Relaxed structures: Fm-3m TaC(100) on Pm-3m LaCd(100)

8 cells of TaC(100) on 5 of LaCd(100), with [010] along [012]; the film is strained by −2.0% and −2.0% in the plane and +0.7% along its normal. The learned potential PET-MAD placed the film on the substrate, for up to three pairs of terminations. DFT then relaxed up to 6 Å on each side of the interface, with the rest of the substrate held and the rest of the film rigid, and the same atoms of each slab alone.

The interface (48 C, 15 Cd, 15 La and 48 Ta atoms), relaxed in r2SCAN+rVV10:
126
Lattice="3.9053 7.8105 0 -7.8105 3.9053 0 0 0 38.4" pbc="T T F"
Cd -1.948 1.944 7.418
Cd -5.853 5.85 7.418
Cd -1.948 5.85 7.418
Cd 1.957 5.85 7.418
Cd -1.948 9.755 7.418
La -3.903 3.897 9.238
La 0.003 3.897 9.238
La -3.903 7.802 9.238
La 0.003 7.802 9.238
La -3.903 11.708 9.238
Cd -1.945 1.954 11.196
Cd -5.851 5.859 11.196
Cd -1.945 5.859 11.196
Cd 1.96 5.859 11.196
Cd -1.945 9.765 11.196
La -3.899 7.813 13.02
La -7.754 3.938 13.176
La -3.935 3.88 13.181
La -0.034 3.948 13.184
La 0.026 7.769 13.171
Cd -1.955 1.936 15.009
Cd 2.094 5.775 14.992
Cd -5.749 6.011 15.023
Cd -2.031 9.613 15.03
Cd -2.111 5.971 15.056
La -4.072 3.515 17.093
La -0.386 4.072 17.089
La -7.606 4.298 17.089
La 0.403 7.605 17.093
La -3.953 7.871 17.1
C 0.032 0.927 19.643
C -3.877 2.922 19.643
C -0.924 3.879 19.645
C 1.988 4.818 19.585
C -4.818 5.828 19.594
C -1.919 6.836 19.604
C 0.986 7.78 19.642
C -2.931 9.732 19.591
Ta -1.926 1.926 19.798
Ta 1.075 2.879 19.853
Ta -5.828 3.875 19.873
Ta -2.877 4.92 19.859
Ta 0.032 5.829 19.874
Ta 2.939 6.737 19.854
Ta -1.013 8.779 19.86
Ta -3.867 7.776 20.01
C -1.922 1.924 21.927
Ta 0.017 0.945 21.983
Ta -3.861 2.904 21.985
C 1.013 2.892 21.969
C -5.827 3.876 21.972
Ta -0.94 3.862 21.983
C -2.89 4.857 21.972
C 0.033 5.828 21.973
C 2.953 6.8 21.969
Ta 1.006 7.795 21.985
C -0.95 8.765 21.972
Ta 1.959 4.85 22.073
Ta -4.852 5.802 22.078
Ta -1.893 6.804 22.08
C -3.873 7.78 22.07
Ta -2.901 9.761 22.076
Ta -1.922 1.924 24.179
Ta 1.016 2.903 24.197
Ta -5.826 3.876 24.201
Ta -2.901 4.862 24.2
Ta 0.03 5.829 24.201
Ta 2.964 6.797 24.197
Ta -3.874 7.781 24.249
Ta -0.954 8.754 24.2
C 0.027 0.948 24.268
C -3.87 2.9 24.269
C -0.946 3.872 24.269
C 1.985 4.854 24.291
C -4.852 5.83 24.294
C -1.922 6.803 24.296
C 1.008 7.785 24.269
C -2.896 9.733 24.293
Ta 0.031 0.947 26.511
C -1.921 1.923 26.511
Ta -3.874 2.9 26.511
C 1.008 2.9 26.511
C -5.827 3.876 26.511
Ta -0.945 3.876 26.511
C -2.898 4.852 26.511
Ta 1.984 4.852 26.511
Ta -4.85 5.829 26.511
C 0.031 5.829 26.511
Ta -1.921 6.805 26.511
C 2.96 6.805 26.511
C -3.874 7.781 26.511
Ta 1.008 7.781 26.511
C -0.945 8.758 26.511
Ta -2.898 9.734 26.511
Ta -1.923 1.925 28.693
Ta 1.006 2.901 28.693
Ta -5.828 3.877 28.693
Ta -2.899 4.854 28.693
Ta 0.03 5.83 28.693
Ta 2.959 6.806 28.693
Ta -3.876 7.782 28.693
Ta -0.947 8.759 28.693
C 0.029 0.949 28.772
C -3.876 2.901 28.772
C -0.947 3.878 28.772
C 1.982 4.854 28.772
C -4.852 5.83 28.772
C -1.923 6.807 28.772
C 1.006 7.783 28.772
C -2.9 9.736 28.772
Ta 0.035 0.952 30.843
Ta -3.871 2.905 30.843
Ta -0.942 3.881 30.843
Ta 1.987 4.858 30.843
Ta -4.847 5.834 30.843
Ta -1.918 6.81 30.843
Ta 1.011 7.786 30.843
Ta -2.894 9.739 30.843
C -1.918 1.927 31.084
C 1.011 2.903 31.084
C -5.823 3.88 31.084
C -2.894 4.856 31.084
C 0.034 5.832 31.084
C 2.964 6.809 31.084
C -3.871 7.785 31.084
C -0.942 8.761 31.084

The strained slab of Fm-3m TaC(100) alone (48 C and 48 Ta atoms), relaxed in r2SCAN+rVV10:
96
Lattice="3.9053 7.8105 0 -7.8105 3.9053 0 0 0 25.6" pbc="T T F"
C 0.022 0.955 7.093
C -3.884 2.907 7.093
C -0.955 3.884 7.093
C 1.974 4.86 7.093
C -4.86 5.836 7.093
C -1.931 6.812 7.093
C 0.998 7.789 7.093
C -2.907 9.741 7.093
Ta -1.931 1.931 7.302
Ta 0.998 2.907 7.303
Ta -5.836 3.884 7.302
Ta -2.907 4.86 7.303
Ta 0.022 5.836 7.302
Ta 2.951 6.813 7.302
Ta -3.884 7.789 7.302
Ta -0.955 8.765 7.303
C -1.932 1.931 9.382
C 0.997 2.907 9.383
C -5.837 3.884 9.382
C -2.909 4.859 9.383
C 0.021 5.836 9.382
C 2.95 6.812 9.382
C -3.884 7.789 9.382
C -0.955 8.764 9.383
Ta 0.021 0.954 9.463
Ta -3.885 2.907 9.463
Ta -0.956 3.883 9.463
Ta 1.974 4.86 9.463
Ta -4.861 5.836 9.463
Ta -1.932 6.812 9.463
Ta 0.997 7.788 9.463
Ta -2.908 9.741 9.463
Ta -1.934 1.932 11.616
Ta 0.996 2.908 11.616
Ta -5.838 3.884 11.616
Ta -2.909 4.859 11.617
Ta 0.021 5.836 11.616
Ta 2.948 6.813 11.616
Ta -3.885 7.789 11.616
Ta -0.958 8.766 11.616
C 0.02 0.955 11.693
C -3.886 2.907 11.693
C -0.956 3.884 11.693
C 1.974 4.86 11.693
C -4.862 5.836 11.693
C -1.932 6.812 11.693
C 0.995 7.79 11.693
C -2.91 9.742 11.693
Ta 0.022 0.955 13.921
C -1.931 1.931 13.921
Ta -3.884 2.907 13.921
C 0.998 2.907 13.921
C -5.836 3.884 13.921
Ta -0.955 3.884 13.921
C -2.907 4.86 13.921
Ta 1.974 4.86 13.921
Ta -4.86 5.836 13.921
C 0.022 5.836 13.921
Ta -1.931 6.812 13.921
C 2.951 6.812 13.921
C -3.884 7.789 13.921
Ta 0.998 7.789 13.921
C -0.955 8.765 13.921
Ta -2.907 9.741 13.921
Ta -1.933 1.932 16.103
Ta 0.996 2.908 16.103
Ta -5.838 3.885 16.103
Ta -2.909 4.861 16.103
Ta 0.02 5.837 16.103
Ta 2.949 6.814 16.103
Ta -3.885 7.79 16.103
Ta -0.956 8.766 16.103
C 0.02 0.956 16.182
C -3.886 2.909 16.182
C -0.957 3.885 16.182
C 1.972 4.862 16.182
C -4.862 5.838 16.182
C -1.933 6.814 16.182
C 0.996 7.791 16.182
C -2.909 9.743 16.182
Ta 0.025 0.96 18.253
Ta -3.88 2.912 18.253
Ta -0.951 3.889 18.253
Ta 1.978 4.865 18.253
Ta -4.857 5.841 18.253
Ta -1.928 6.818 18.253
Ta 1.001 7.794 18.253
Ta -2.904 9.747 18.253
C -1.928 1.935 18.494
C 1.001 2.911 18.494
C -5.833 3.887 18.494
C -2.904 4.864 18.494
C 0.025 5.84 18.494
C 2.954 6.816 18.494
C -3.88 7.792 18.494
C -0.951 8.769 18.494

The interface (48 C, 15 Cd, 15 La and 48 Ta atoms), relaxed in r2SCAN+rVV10:
126
Lattice="3.9053 7.8105 0 -7.8105 3.9053 0 0 0 35.84" pbc="T T F"
La -3.904 3.9 6.569
La 0.001 3.9 6.569
La -3.904 7.806 6.569
La 0.001 7.806 6.569
La -3.904 11.711 6.569
Cd -1.951 1.95 8.32
Cd -5.856 5.855 8.32
Cd -1.951 5.855 8.32
Cd 1.955 5.855 8.32
Cd -1.951 9.76 8.32
La -0.001 0.002 10.338
La -3.906 3.907 10.338
La -0.001 3.907 10.338
La -3.906 7.812 10.338
La -0.001 7.812 10.338
Cd -1.906 2.058 12.431
Cd -5.685 5.645 12.479
Cd -1.921 9.879 12.473
Cd -2.563 5.749 12.585
Cd 2.994 5.997 12.829
La 0.301 4.39 13.345
La 0.084 7.424 13.329
La -7.028 3.797 15.238
La -3.836 4.103 15.294
La -4.511 7.311 15.345
Cd -2.264 1.317 15.502
Cd -1.445 8.907 15.642
Cd -1.251 5.925 15.781
Cd 1.823 6.244 15.781
Cd -0.026 2.937 15.929
C -6.865 3.594 18.017
C -3.907 4.539 18.043
C -4.88 7.484 18.03
C -2.944 1.631 18.126
C -1.961 8.46 18.137
C -0.015 2.619 18.227
Ta -5.861 5.535 18.218
C -0.974 5.538 18.191
C 1.926 6.519 18.191
Ta -3.92 9.445 18.22
Ta -1.011 0.662 18.262
Ta -4.907 2.594 18.252
Ta -1.963 3.576 18.287
Ta 0.965 4.577 18.298
Ta -2.915 6.496 18.262
Ta -0.007 7.503 18.3
C -0.988 0.654 20.402
C -4.896 2.611 20.395
Ta -6.847 3.583 20.425
C -1.968 3.583 20.406
Ta -3.928 4.559 20.407
C 0.973 4.56 20.415
C -5.865 5.534 20.374
C -2.941 6.507 20.403
Ta -4.884 7.484 20.404
C -0.011 7.489 20.419
C -3.919 9.441 20.373
Ta -2.945 1.646 20.481
Ta -0.001 2.591 20.469
Ta -0.993 5.528 20.477
Ta 1.965 6.517 20.469
Ta -1.984 8.473 20.463
Ta -0.992 0.659 22.644
Ta -4.898 2.595 22.637
Ta -1.951 3.575 22.641
Ta 0.951 4.562 22.64
Ta -5.88 5.539 22.628
Ta -2.923 6.515 22.637
Ta -0.012 7.486 22.649
Ta -3.918 9.443 22.628
C -2.943 1.632 22.715
C -0.006 2.606 22.719
C -6.844 3.583 22.69
C -3.919 4.56 22.692
C -0.988 5.539 22.718
C 1.937 6.511 22.713
C -4.893 7.482 22.688
C -1.966 8.464 22.712
C -0.988 0.653 24.937
Ta -2.941 1.629 24.937
C -4.894 2.606 24.937
Ta -0.012 2.606 24.937
Ta -6.846 3.582 24.937
C -1.965 3.582 24.937
Ta -3.917 4.558 24.937
C 0.964 4.558 24.937
C -5.87 5.535 24.937
Ta -0.988 5.535 24.937
C -2.941 6.511 24.937
Ta 1.941 6.511 24.937
Ta -4.894 7.487 24.937
C -0.012 7.487 24.937
Ta -1.965 8.464 24.937
C -3.917 9.44 24.937
Ta -0.99 0.654 27.119
Ta -4.895 2.607 27.119
Ta -1.966 3.583 27.119
Ta 0.963 4.56 27.119
Ta -5.871 5.536 27.119
Ta -2.942 6.512 27.119
Ta -0.013 7.489 27.119
Ta -3.919 9.441 27.119
C -2.943 1.631 27.198
C -0.014 2.608 27.198
C -6.848 3.584 27.198
C -3.919 4.56 27.198
C -0.99 5.537 27.198
C 1.939 6.513 27.198
C -4.895 7.489 27.198
C -1.966 8.466 27.198
Ta -2.938 1.635 29.268
Ta -0.009 2.611 29.268
Ta -6.843 3.587 29.268
Ta -3.914 4.564 29.268
Ta -0.985 5.54 29.268
Ta 1.944 6.516 29.268
Ta -4.89 7.493 29.268
Ta -1.961 8.469 29.268
C -0.985 0.657 29.51
C -4.89 2.61 29.51
C -1.961 3.586 29.51
C 0.968 4.562 29.51
C -5.867 5.538 29.51
C -2.938 6.515 29.51
C -0.009 7.491 29.51
C -3.914 9.444 29.51
